Relaxed structures: R-3m MgCN2(01-12) on P4/nmm AgLaOS(102)

6 cells of MgCN2(01-12) on 2 of AgLaOS(102), with [4-1-3-1] along [010]; the film is strained by +4.8% and −4.9% in the plane and +0.6% along its normal. The learned potential PET-MAD placed the film on the substrate, for up to three pairs of terminations. DFT then relaxed up to 6 Å on each side of the interface, with the rest of the substrate held and the rest of the film rigid, and the same atoms of each slab alone.

The interface (24 Ag, 42 C, 24 La, 42 Mg, 84 N, 24 O and 24 S atoms), relaxed in r2SCAN+rVV10:
264
Lattice="8.1043 0 0 0 12.118 0 0 0 50.4" pbc="T T F"
O 0.002 4.626 7.46
O 4.054 4.626 7.46
S 0.002 1.232 7.724
S 4.054 1.232 7.724
Ag 0.003 10.714 7.755
Ag 4.055 10.714 7.755
La 2.024 3.716 8.194
La 6.076 3.716 8.194
La 0 6.855 8.193
La 4.052 6.855 8.193
S 2.029 9.266 8.316
S 6.081 9.266 8.316
Ag 2.027 0.139 8.907
Ag 6.08 0.139 8.907
O 2.026 5.942 8.944
O 6.078 5.942 8.944
Ag -0.001 1.325 10.415
Ag 4.051 1.325 10.415
O 0.001 7.306 10.449
O 4.053 7.306 10.449
S 0.005 3.929 10.758
S 4.057 3.929 10.758
La 4.05 9.608 11.087
La 8.102 9.608 11.087
La 2.025 6.397 11.295
La 6.077 6.397 11.295
S 2.028 12.057 11.569
S 6.08 12.057 11.569
Ag 2.025 2.601 11.931
Ag 6.077 2.601 11.931
O 2.026 8.682 11.903
O 6.078 8.682 11.903
Ag 0 3.988 13.413
Ag 4.052 3.988 13.413
O 0 10.047 13.413
O 4.052 10.047 13.413
S 0 6.635 13.757
S 4.052 6.635 13.757
La 0 0.2 14.096
La 4.052 0.2 14.096
La 2.026 9.132 14.237
La 6.078 9.132 14.237
S 2.026 2.696 14.575
S 6.078 2.696 14.575
Ag 2.026 5.343 14.919
Ag 6.078 5.343 14.919
O 2.026 11.402 14.919
O 6.078 11.402 14.919
O 0 0.639 16.426
O 4.052 0.639 16.426
Ag 0 6.698 16.426
Ag 4.052 6.698 16.426
S 0 9.345 16.77
S 4.052 9.345 16.77
La 0 2.909 17.109
La 4.052 2.909 17.109
La 2.026 11.842 17.249
La 6.078 11.842 17.249
S 2.026 5.406 17.588
S 6.078 5.406 17.588
O 2.026 1.994 17.932
O 6.078 1.994 17.932
Ag 2.026 8.053 17.932
Ag 6.078 8.053 17.932
O 4.046 3.359 19.441
Ag 8.061 9.289 19.434
O 0.011 3.34 19.451
Ag 4.13 9.48 19.614
S 0.028 12.083 19.661
S 4.032 12.087 19.668
La 0.017 5.605 20.08
La 4.041 5.607 20.138
La 2.04 2.383 20.263
La 6.074 2.419 20.253
S 6.08 8.061 20.614
S 2.049 8.065 20.664
O 6.079 4.718 20.919
O 2.033 4.658 20.979
Ag 1.757 10.778 20.987
Ag 6.95 10.969 21.428
Ag 4.299 11.279 21.939
O 0.054 5.968 22.46
O 4.008 5.982 22.62
S 4.14 2.772 22.872
S 7.972 2.604 22.953
La 6.133 5.089 23.214
La 0.067 8.189 23.175
Ag 0.56 0.3 23.273
La 1.978 4.933 23.283
La 4.089 8.113 23.396
Ag 5.976 1.009 23.477
S 2.229 10.65 23.532
S 6.05 10.567 23.666
Ag 3.175 0.813 23.883
O 6.186 7.379 23.878
O 1.859 7.132 24.322
N 6.772 5.293 25.938
N 1.432 3.406 25.975
N 4.138 7.388 26.049
N 4.042 1.297 26.168
N 1.176 9.441 26.187
Mg 1.916 7.403 26.329
C 1.991 4.341 26.521
C 7.265 6.29 26.466
N 6.712 11.474 26.461
C 4.612 2.295 26.571
Mg 7.426 3.367 26.598
C 4.626 8.354 26.604
C 1.791 10.388 26.625
C 7.321 0.352 26.742
Mg 1.941 1.361 26.663
Mg 4.697 5.41 26.715
Mg 7.26 9.463 26.735
Mg 4.606 11.434 26.71
N 7.946 1.378 27.05
N 5.186 3.299 26.993
N 2.553 5.312 27.032
N 7.745 7.277 27.009
N 5.117 9.347 27.138
N 2.427 11.351 27.075
N 2.184 7.736 28.613
N 2.189 1.691 28.737
N 7.598 3.732 28.687
N 4.928 5.706 28.734
N 7.565 9.716 28.803
N 4.824 11.773 28.803
Mg 0.036 1.645 29.225
Mg 5.45 3.637 29.222
C 0.044 4.677 29.23
Mg 2.742 5.697 29.198
Mg 0.056 7.674 29.195
C 2.711 8.668 29.204
Mg 2.693 11.7 29.232
C 5.404 0.614 29.281
C 2.743 2.647 29.256
C 5.458 6.667 29.274
Mg 5.396 9.699 29.271
C 0.006 10.693 29.29
N 5.987 1.578 29.762
N 3.296 3.608 29.771
N 0.597 5.623 29.772
N 5.984 7.624 29.809
N 3.243 9.605 29.791
N 0.55 11.674 29.78
N 3.013 0.043 31.33
N 0.311 2.063 31.33
N 5.714 4.082 31.33
N 3.013 6.102 31.33
N 0.311 8.122 31.33
N 5.714 10.141 31.33
C 3.614 0.937 31.889
Mg 6.314 1.95 31.887
C 0.912 2.956 31.889
Mg 3.612 3.97 31.887
C 6.315 4.976 31.889
Mg 0.911 5.989 31.887
C 3.614 6.996 31.889
Mg 6.314 8.009 31.887
C 0.912 9.015 31.889
Mg 3.612 10.029 31.887
C 6.315 11.035 31.889
Mg 0.911 12.048 31.887
N 4.213 1.832 32.447
N 1.511 3.852 32.447
N 6.914 5.871 32.447
N 4.213 7.891 32.447
N 1.511 9.911 32.447
N 6.914 11.93 32.447
N 1.108 0.225 33.955
N 6.511 2.244 33.955
N 3.809 4.264 33.955
N 1.108 6.284 33.955
N 6.511 8.303 33.955
N 3.809 10.323 33.955
Mg 7.111 0.112 34.512
C 1.709 1.118 34.514
Mg 4.409 2.132 34.512
C 7.112 3.138 34.514
Mg 1.708 4.151 34.512
C 4.411 5.158 34.514
Mg 7.111 6.171 34.512
C 1.709 7.177 34.514
Mg 4.409 8.191 34.512
C 7.112 9.197 34.514
Mg 1.708 10.21 34.512
C 4.411 11.217 34.514
N 2.308 2.014 35.072
N 7.711 4.033 35.072
N 5.01 6.053 35.072
N 2.308 8.072 35.072
N 7.711 10.092 35.072
N 5.01 12.112 35.072
N 7.308 0.406 36.58
N 4.606 2.426 36.58
N 1.905 4.446 36.58
N 7.308 6.465 36.58
N 4.606 8.485 36.58
N 1.905 10.505 36.58
Mg 5.206 0.294 37.137
C 7.909 1.3 37.139
Mg 2.505 2.313 37.137
C 5.208 3.32 37.139
Mg 7.907 4.333 37.137
C 2.506 5.339 37.139
Mg 5.206 6.353 37.137
C 7.909 7.359 37.139
Mg 2.505 8.372 37.137
C 5.208 9.379 37.139
Mg 7.907 10.392 37.137
C 2.506 11.398 37.139
N 3.105 0.175 37.697
N 0.404 2.195 37.697
N 5.807 4.215 37.697
N 3.105 6.234 37.697
N 0.404 8.254 37.697
N 5.807 10.274 37.697
N 5.551 0.691 39.229
N 2.85 2.711 39.229
N 0.148 4.73 39.229
N 5.551 6.75 39.229
N 2.85 8.77 39.229
N 0.148 10.789 39.229
Mg 3.408 0.631 39.806
C 6.107 1.64 39.755
Mg 0.707 2.651 39.806
C 3.405 3.66 39.755
Mg 6.11 4.67 39.806
C 0.704 5.68 39.755
Mg 3.408 6.69 39.806
C 6.107 7.699 39.755
Mg 0.707 8.71 39.806
C 3.405 9.719 39.755
Mg 6.11 10.729 39.806
C 0.704 11.739 39.755
N 1.255 0.568 40.286
N 6.658 2.588 40.286
N 3.956 4.608 40.286
N 1.255 6.627 40.286
N 6.658 8.647 40.286
N 3.956 10.667 40.286
N 3.676 0.975 41.978
N 0.975 2.994 41.978
N 6.378 5.014 41.978
N 3.676 7.034 41.978
N 0.975 9.053 41.978
N 6.378 11.073 41.978
Mg 1.496 0.871 42.362
Mg 6.898 2.89 42.362
Mg 4.197 4.91 42.362
Mg 1.496 6.93 42.362
Mg 6.898 8.949 42.362
Mg 4.197 10.969 42.362
C 4.252 1.959 42.462
C 1.55 3.979 42.462
C 6.953 5.998 42.462
C 4.252 8.018 42.462
C 1.55 10.038 42.462
C 6.953 12.057 42.462
N 7.517 0.908 42.919
N 4.816 2.927 42.919
N 2.114 4.947 42.919
N 7.517 6.967 42.919
N 4.816 8.986 42.919
N 2.114 11.006 42.919

The strained slab of R-3m MgCN2(01-12) alone (42 C, 42 Mg and 84 N atoms), relaxed in r2SCAN+rVV10:
168
Lattice="8.1043 0 0 0 12.118 0 0 0 30.24" pbc="T T F"
N 4.031 1.335 6.701
N 1.329 3.355 6.701
N 6.732 5.375 6.701
N 4.031 7.394 6.701
N 1.329 9.414 6.701
N 6.732 11.434 6.701
C 7.294 0.287 7.165
C 4.592 2.307 7.165
C 1.891 4.327 7.165
C 7.294 6.346 7.165
C 4.592 8.366 7.165
C 1.891 10.386 7.165
Mg 1.947 1.378 7.278
Mg 7.35 3.398 7.278
Mg 4.649 5.418 7.278
Mg 1.947 7.437 7.278
Mg 7.35 9.457 7.278
Mg 4.649 11.477 7.278
N 7.862 1.279 7.646
N 5.161 3.298 7.645
N 2.46 5.318 7.646
N 7.862 7.338 7.646
N 5.161 9.357 7.645
N 2.46 11.377 7.646
N 2.183 1.677 9.345
N 7.586 3.697 9.345
N 4.884 5.716 9.345
N 2.183 7.736 9.345
N 7.586 9.755 9.345
N 4.884 11.775 9.345
Mg 0.026 1.621 9.826
Mg 5.429 3.64 9.826
Mg 2.727 5.66 9.826
Mg 0.026 7.68 9.826
Mg 5.429 9.699 9.826
Mg 2.727 11.719 9.826
C 5.433 0.614 9.87
C 2.732 2.634 9.87
C 0.03 4.653 9.87
C 5.433 6.673 9.87
C 2.732 8.693 9.87
C 0.03 10.712 9.87
N 5.982 1.572 10.394
N 3.281 3.591 10.394
N 0.58 5.611 10.394
N 5.982 7.63 10.394
N 3.281 9.65 10.394
N 0.58 11.67 10.394
N 3.026 0.05 11.935
N 0.324 2.069 11.935
N 5.727 4.089 11.935
N 3.026 6.109 11.935
N 0.324 8.128 11.935
N 5.727 10.148 11.935
C 3.627 0.944 12.494
Mg 6.327 1.957 12.493
C 0.926 2.963 12.494
Mg 3.626 3.976 12.493
C 6.328 4.983 12.494
Mg 0.924 5.996 12.493
C 3.627 7.003 12.494
Mg 6.327 8.016 12.493
C 0.926 9.022 12.494
Mg 3.626 10.035 12.493
C 6.328 11.042 12.494
Mg 0.924 12.055 12.493
N 4.226 1.839 13.053
N 1.524 3.858 13.053
N 6.927 5.878 13.053
N 4.226 7.898 13.053
N 1.524 9.917 13.053
N 6.927 11.937 13.053
N 1.121 0.231 14.56
N 6.524 2.251 14.56
N 3.823 4.271 14.56
N 1.121 6.29 14.56
N 6.524 8.31 14.56
N 3.823 10.33 14.56
Mg 7.124 0.119 15.118
C 1.723 1.125 15.119
Mg 4.422 2.138 15.118
C 7.125 3.145 15.119
Mg 1.721 4.158 15.118
C 4.424 5.165 15.119
Mg 7.124 6.178 15.118
C 1.723 7.184 15.119
Mg 4.422 8.197 15.118
C 7.125 9.204 15.119
Mg 1.721 10.217 15.118
C 4.424 11.224 15.119
N 5.023 0.001 15.678
N 2.321 2.02 15.678
N 7.724 4.04 15.678
N 5.023 6.06 15.678
N 2.321 8.079 15.678
N 7.724 10.099 15.678
N 7.321 0.413 17.186
N 4.62 2.433 17.186
N 1.918 4.452 17.186
N 7.321 6.472 17.186
N 4.62 8.492 17.186
N 1.918 10.512 17.186
Mg 5.219 0.3 17.743
C 7.922 1.307 17.745
Mg 2.518 2.32 17.743
C 5.221 3.327 17.745
Mg 7.921 4.34 17.743
C 2.519 5.346 17.745
Mg 5.219 6.359 17.743
C 7.922 7.366 17.745
Mg 2.518 8.379 17.743
C 5.221 9.386 17.745
Mg 7.921 10.399 17.743
C 2.519 11.405 17.745
N 3.118 0.182 18.303
N 0.417 2.202 18.303
N 5.82 4.222 18.303
N 3.118 6.241 18.303
N 0.417 8.261 18.303
N 5.82 10.281 18.303
N 5.564 0.698 19.834
N 2.863 2.717 19.834
N 0.161 4.737 19.834
N 5.564 6.757 19.834
N 2.863 8.777 19.834
N 0.161 10.796 19.834
Mg 3.421 0.638 20.411
C 6.12 1.647 20.36
Mg 0.72 2.657 20.411
C 3.418 3.667 20.36
Mg 6.123 4.677 20.411
C 0.717 5.687 20.36
Mg 3.421 6.697 20.411
C 6.12 7.706 20.36
Mg 0.72 8.716 20.411
C 3.418 9.726 20.36
Mg 6.123 10.736 20.411
C 0.717 11.746 20.36
N 1.268 0.575 20.892
N 6.671 2.595 20.892
N 3.97 4.615 20.892
N 1.268 6.634 20.892
N 6.671 8.654 20.892
N 3.97 10.674 20.892
N 3.689 0.982 22.584
N 0.988 3.001 22.584
N 6.391 5.021 22.584
N 3.689 7.041 22.584
N 0.988 9.06 22.584
N 6.391 11.08 22.584
Mg 1.509 0.878 22.967
Mg 6.912 2.897 22.967
Mg 4.21 4.917 22.967
Mg 1.509 6.937 22.967
Mg 6.912 8.956 22.967
Mg 4.21 10.976 22.967
C 4.265 1.966 23.067
C 1.563 3.986 23.067
C 6.966 6.005 23.067
C 4.265 8.025 23.067
C 1.563 10.045 23.067
C 6.966 12.064 23.067
N 7.53 0.914 23.525
N 4.829 2.934 23.525
N 2.127 4.954 23.525
N 7.53 6.973 23.525
N 4.829 8.993 23.525
N 2.127 11.013 23.525
